Relaxed structures: EuSi2 on Ge(001)

The contact is strained to fit the semiconductor's face, in one or more orientations, and the learned potential PET-MAD chose the terminations. DFT then relaxed each cell, with the semiconductor's middle held.

A periodic cell with two interfaces (Eu26Ge84Si40), relaxed in r2SCAN:
150
Lattice="4.0133 8.0266 0 -8.0266 4.0133 0 -2.3848 -0.3394 43.9346" pbc="T T T"
Ge -4.013 2.007 0
Ge 0 2.007 0
Ge -4.013 6.02 0
Ge 0 6.02 0
Ge -4.013 10.033 0
Ge -2.007 2.007 1.419
Ge -6.02 6.02 1.419
Ge -2.007 6.02 1.419
Ge 2.007 6.02 1.419
Ge -2.007 10.033 1.419
Ge -6.02 4.013 2.838
Ge -2.007 4.013 2.838
Ge -6.02 8.027 2.838
Ge -2.007 8.027 2.838
Ge 2.007 8.027 2.838
Ge -8.027 4.013 4.257
Ge -4.013 4.013 4.257
Ge 0 4.013 4.257
Ge -4.013 8.027 4.257
Ge 0 8.027 4.257
Ge -4.063 1.998 5.671
Ge 0.082 2 5.698
Ge -3.941 6.025 5.684
Ge -0.013 6.037 5.738
Ge -4.088 10.037 5.703
Ge -2.002 1.909 6.989
Ge -5.877 6.042 7.137
Ge -2.087 10.082 7.103
Ge -2.005 6.009 7.23
Ge 1.959 6.059 7.22
Ge -2.017 3.784 8.491
Ge -5.899 4.027 8.574
Ge -6.03 8.038 8.631
Ge 1.936 8.123 8.658
Ge -2.008 8.174 8.673
Ge -7.966 4.729 9.831
Ge 0.025 3.369 10.002
Ge -3.985 3.304 10.088
Ge -4.084 8.625 10.195
Ge -0.012 8.646 10.193
Eu -1.855 5.777 10.696
Ge -7.046 3.194 11.623
Ge -4.753 6.861 11.838
Eu 1.917 6.428 12.759
Eu -0.032 2.352 12.912
Eu -2.071 8.621 12.94
Eu -4.282 4.164 13.062
Si -1.056 5.421 13.876
Si -3.068 1.418 13.977
Si -7.257 3.431 14.083
Si -5.151 7.527 14.104
Si -6.115 5.492 15.148
Si -0.086 7.44 15.129
Si -2.064 3.452 15.155
Si -4.155 9.495 15.161
Eu -1.127 0.466 16.317
Eu -5.107 2.439 16.312
Eu 0.884 4.476 16.29
Eu -3.071 6.458 16.283
Si -2.085 3.481 17.482
Si -6.124 5.485 17.468
Si -0.092 7.469 17.466
Si -4.127 9.494 17.486
Si -0.091 2.476 18.515
Si -4.103 4.494 18.498
Si 1.903 6.476 18.517
Si -2.112 8.471 18.496
Eu -3.096 1.467 19.66
Eu -7.116 3.475 19.668
Eu -1.09 5.482 19.677
Eu -5.107 7.49 19.676
Si -0.093 2.475 20.831
Si -4.091 4.476 20.815
Si 1.914 6.489 20.833
Si -2.094 8.485 20.814
Si -1.087 0.473 21.864
Si -5.096 2.478 21.858
Si 0.906 4.486 21.872
Si -3.091 6.479 21.865
Eu -2.094 3.48 23.033
Eu -6.105 5.479 23.01
Eu -0.088 7.491 23.039
Eu -4.098 9.5 23.008
Si -1.08 0.487 24.178
Si -5.092 2.485 24.172
Si 0.915 4.485 24.189
Si -3.085 6.505 24.179
Si -3.087 1.485 25.232
Si -7.101 3.482 25.174
Si -1.104 5.468 25.236
Si -5.11 7.475 25.162
Eu -0.101 2.485 26.402
Eu -4.067 4.473 26.378
Eu -2.076 8.516 26.356
Eu -6.098 10.521 26.366
Si -7.111 3.449 27.482
Si -5.032 7.61 27.458
Si -3.102 1.394 27.55
Si -1.085 5.58 27.563
Si -6.034 5.578 28.5
Si -4.114 9.564 28.602
Si -0.053 7.475 28.706
Si -1.998 3.664 28.805
Eu -5.167 2.378 29.643
Eu -7.016 8.398 29.631
Eu -8.953 4.539 29.714
Eu -3.12 6.765 29.666
Ge -5.794 5.031 30.808
Ge -2.859 4.129 31.147
Eu 0.061 7.449 31.799
Ge -2.418 1.935 32.305
Ge -2.449 9.037 32.36
Ge -6.381 9.051 32.582
Ge -6.351 6.501 32.689
Ge -2.428 6.128 32.774
Ge -4.449 1.666 33.871
Ge -8.459 5.814 33.855
Ge -4.351 9.543 33.911
Ge -0.337 5.581 34.12
Ge -4.441 5.804 34.117
Ge -8.389 3.675 35.21
Ge -4.455 3.664 35.352
Ge -0.285 7.707 35.404
Ge -0.439 3.613 35.516
Ge -4.358 7.739 35.57
Ge -6.448 3.679 36.769
Ge -2.466 3.659 36.847
Ge 1.712 7.687 36.787
Ge -6.415 7.697 36.893
Ge -2.305 7.702 36.86
Ge -2.38 9.718 38.249
Ge -2.383 1.649 38.251
Ge -6.405 5.662 38.253
Ge -2.385 5.68 38.258
Ge -6.395 9.718 38.262
Ge -4.392 1.667 39.678
Ge -8.405 5.681 39.678
Ge -4.392 5.681 39.678
Ge -0.378 5.681 39.678
Ge -4.392 9.694 39.678
Ge -8.405 3.674 41.097
Ge -4.392 3.674 41.097
Ge -0.378 3.674 41.097
Ge -4.392 7.687 41.097
Ge -0.378 7.687 41.097
Ge -6.398 3.674 42.516
Ge -2.385 3.674 42.516
Ge -6.398 7.687 42.516
Ge -2.385 7.687 42.516
Ge 1.628 7.687 42.516

A periodic cell with two interfaces (Eu24Ge60Si32), relaxed in r2SCAN:
116
Lattice="8.0266 0 0 0 8.0266 0 -0.021 4.0049 39.7843" pbc="T T T"
Ge 0 2.007 0
Ge 4.013 2.007 0
Ge 0 6.02 0
Ge 4.013 6.02 0
Ge 2.007 2.007 1.419
Ge 6.02 2.007 1.419
Ge 2.007 6.02 1.419
Ge 6.02 6.02 1.419
Ge 2.007 4.013 2.838
Ge 6.02 4.013 2.838
Ge 2.007 8.027 2.838
Ge 6.02 8.027 2.838
Ge 0 4.013 4.257
Ge 4.013 4.013 4.257
Ge 0 8.027 4.257
Ge 4.013 8.027 4.257
Ge 4.009 6.02 5.671
Ge 8.022 6.02 5.671
Ge 4.008 2.006 5.768
Ge 8.022 2.007 5.768
Ge 2.002 6.019 7.072
Ge 6.015 6.019 7.072
Ge 2.001 2.006 7.279
Ge 6.014 2.006 7.279
Ge 1.997 4.19 8.708
Ge 6.01 4.19 8.708
Ge 1.997 7.847 8.708
Ge 6.01 7.847 8.708
Eu 4.002 2.005 10.005
Eu 8.015 2.005 10.009
Ge 4.003 4.821 10.218
Ge 8.016 4.821 10.218
Ge 4.003 7.215 10.218
Ge 8.016 7.215 10.218
Eu 1.99 4.043 12.799
Eu 6.004 4.043 12.799
Eu 1.99 7.991 12.8
Eu 6.004 7.991 12.8
Si 3.997 2.004 13.941
Si 8.01 2.004 13.941
Si 3.996 6.017 14.026
Si 8.01 6.017 14.027
Si 3.995 4.002 15.277
Si 8.008 4.001 15.277
Si 3.995 8.032 15.277
Si 8.009 8.033 15.277
Eu 1.988 2.003 16.473
Eu 6.002 2.003 16.473
Eu 1.989 6.017 16.487
Eu 6.001 6.017 16.487
Si 3.995 4.003 17.632
Si 8.008 4.004 17.632
Si 3.995 8.031 17.632
Si 8.008 8.029 17.632
Si 1.988 4.003 18.863
Si 6.001 4.003 18.863
Si 1.988 8.029 18.863
Si 6.001 8.029 18.863
Eu 3.994 6.016 20.026
Eu 8.008 6.016 20.023
Eu 3.994 10.03 20.028
Eu 8.008 10.03 20.032
Si 1.987 4.009 21.194
Si 6.001 4.009 21.194
Si 1.987 8.024 21.194
Si 6.001 8.024 21.194
Si 1.99 6.016 22.416
Si 5.998 6.016 22.416
Si 1.984 10.03 22.418
Si 6.004 10.03 22.418
Eu 3.994 4.009 23.567
Eu 8.007 4.011 23.567
Eu 3.994 8.024 23.568
Eu 8.007 8.022 23.567
Si 1.992 6.017 24.76
Si 5.996 6.017 24.76
Si 1.983 10.03 24.761
Si 6.005 10.03 24.76
Si 8.007 6.016 26.012
Si 3.994 10.029 26.013
Si 3.994 6.016 26.084
Si 8.007 10.03 26.084
Eu 1.987 4.009 27.167
Eu 6.001 4.009 27.167
Eu 1.987 8.023 27.167
Eu 6.001 8.023 27.167
Ge 1.171 6.015 29.644
Ge 6.816 6.015 29.643
Ge 2.802 10.027 29.643
Ge 5.185 10.027 29.644
Eu 3.994 6.016 29.805
Eu 8.007 10.027 29.808
Ge 1.987 4.007 31.157
Ge 5.999 4.008 31.157
Ge 1.987 8.02 31.158
Ge 6 8.02 31.158
Ge 8.006 3.957 32.65
Ge 3.993 4.055 32.652
Ge 3.993 7.97 32.652
Ge 8.006 8.069 32.652
Ge 3.992 6.012 34.128
Ge 8.006 6.012 34.052
Ge 3.992 10.026 34.053
Ge 8.006 10.026 34.128
Ge 1.986 6.012 35.528
Ge 5.999 6.012 35.528
Ge 1.986 10.025 35.528
Ge 5.999 10.025 35.528
Ge 1.986 4.005 36.947
Ge 5.999 4.005 36.947
Ge 1.986 8.018 36.947
Ge 5.999 8.018 36.947
Ge -0.021 4.005 38.365
Ge 3.992 4.005 38.365
Ge -0.021 8.018 38.365
Ge 3.992 8.018 38.365

A periodic cell with two interfaces (Eu23Ge90Si30), relaxed in r2SCAN:
143
Lattice="4.0133 8.0266 0 -8.0266 4.0133 0 2.7635 -4.4754 40.8106" pbc="T T T"
Ge -4.013 2.007 0
Ge 0 2.007 0
Ge -4.013 6.02 0
Ge 0 6.02 0
Ge -4.013 10.033 0
Ge -2.007 2.007 1.419
Ge -6.02 6.02 1.419
Ge -2.007 6.02 1.419
Ge 2.007 6.02 1.419
Ge -2.007 10.033 1.419
Ge -6.02 4.013 2.838
Ge -2.007 4.013 2.838
Ge 2.007 4.013 2.838
Ge -2.007 8.027 2.838
Ge 2.007 8.027 2.838
Ge 0 0 4.257
Ge -4.013 4.013 4.257
Ge 0 4.013 4.257
Ge -4.013 8.027 4.257
Ge 0 8.027 4.257
Ge -3.998 2.008 5.694
Ge 0.026 2.002 5.691
Ge -4.035 6.021 5.692
Ge -0.012 6.016 5.694
Ge -4.011 10.032 5.699
Ge -1.972 1.99 7.114
Ge -2.037 6.023 7.116
Ge 1.994 5.979 7.127
Ge -1.99 10.059 7.128
Ge -6.018 6.013 7.168
Ge -2.003 4.005 8.542
Ge -2.013 8.045 8.521
Ge 2.019 7.992 8.517
Ge -5.952 4.012 8.621
Ge 1.946 3.997 8.621
Ge 0.005 8.014 9.897
Ge 0 -0.011 9.966
Ge -4.008 8.007 9.969
Ge -3.89 3.983 10.092
Ge -0.114 4.016 10.091
Ge -4.015 1.81 11.504
Ge -0.171 1.914 11.524
Ge 4.018 6.002 11.503
Ge -3.835 6.081 11.527
Ge 0.014 6.186 11.497
Eu 1.941 3.83 12.44
Eu -5.952 4.155 12.427
Ge -2.1 1.321 13.025
Ge -1.898 6.671 13.021
Ge 2.032 6.737 13.019
Ge -2.019 9.277 13.025
Ge 2.05 1.962 14.87
Eu 0.044 7.969 15.587
Eu -0.816 2.314 15.868
Eu -3.11 5.602 15.867
Eu -6.387 3.084 16.012
Eu 2.47 4.838 16.017
Si -3.569 2.739 17.121
Si -0.355 5.171 17.119
Si -1.162 -0.434 17.171
Si 2.054 1.955 17.228
Si -2.758 8.349 17.179
Si -2.399 1.133 18.409
Si 0.82 3.578 18.422
Si -4.741 4.339 18.414
Si 4.06 5.967 18.441
Si -1.521 6.774 18.412
Eu 0.437 0.75 19.619
Eu -5.172 1.541 19.615
Eu 3.67 3.157 19.625
Eu -1.961 3.951 19.606
Eu 1.253 6.366 19.609
Si -2.354 1.151 20.762
Si 0.857 3.552 20.776
Si -4.781 4.37 20.762
Si 4.05 5.965 20.777
Si -1.552 6.743 20.765
Si 1.647 -0.856 21.992
Si -0.755 2.349 22.02
Si 2.449 4.766 22.029
Si -3.163 5.555 22.004
Si 0.053 7.961 21.982
Eu -3.565 2.751 23.143
Eu -2.765 8.363 23.148
Eu -1.156 -0.456 23.172
Eu 2.052 1.957 23.185
Eu -0.355 5.151 23.185
Si 1.641 -0.841 24.326
Si 0.058 7.943 24.319
Si -0.748 2.359 24.38
Si 2.452 4.757 24.389
Si -3.168 5.556 24.352
Si -5.168 1.547 25.492
Si 3.656 3.131 25.629
Si -1.967 3.971 25.624
Si 0.435 0.73 25.653
Si 1.266 6.376 25.656
Eu -2.479 1.21 26.788
Eu 4.19 5.886 26.841
Eu 3.238 0.286 26.91
Eu -1.544 6.826 26.886
Eu 0.833 3.549 27.091
Ge -5.255 1.548 28.994
Ge 2.749 2.118 29.403
Ge -1.204 2.431 29.415
Ge 2.758 4.671 29.424
Ge -1.217 4.98 29.391
Eu -1.242 -0.461 29.953
Ge 0.91 -2.635 30.669
Ge -3.383 1.721 30.654
Ge -3.246 5.559 30.781
Ge 0.799 1.723 30.885
Ge 0.734 5.38 30.876
Ge 0.794 -0.495 32.192
Ge -3.286 -0.425 32.184
Ge 4.855 3.514 32.255
Ge -3.332 3.59 32.252
Ge 0.763 3.554 32.468
Ge -1.248 -0.46 33.634
Ge 2.743 -0.458 33.703
Ge -1.319 3.552 33.721
Ge 2.841 3.554 33.724
Ge -1.22 7.562 33.703
Ge 2.765 -2.468 35.126
Ge -1.26 1.532 35.115
Ge 2.764 1.549 35.138
Ge -1.248 5.556 35.137
Ge 2.775 5.574 35.115
Ge 0.757 -2.469 36.554
Ge -3.256 1.545 36.554
Ge 0.757 1.545 36.554
Ge 4.77 1.545 36.554
Ge 0.757 5.558 36.554
Ge -3.256 -0.462 37.973
Ge 0.757 -0.462 37.973
Ge -3.256 3.551 37.973
Ge 0.757 3.551 37.973
Ge 4.77 3.551 37.973
Ge -1.25 -0.462 39.392
Ge 2.764 -0.462 39.392
Ge -1.25 3.551 39.392
Ge 2.764 3.551 39.392
Ge -1.25 7.565 39.392
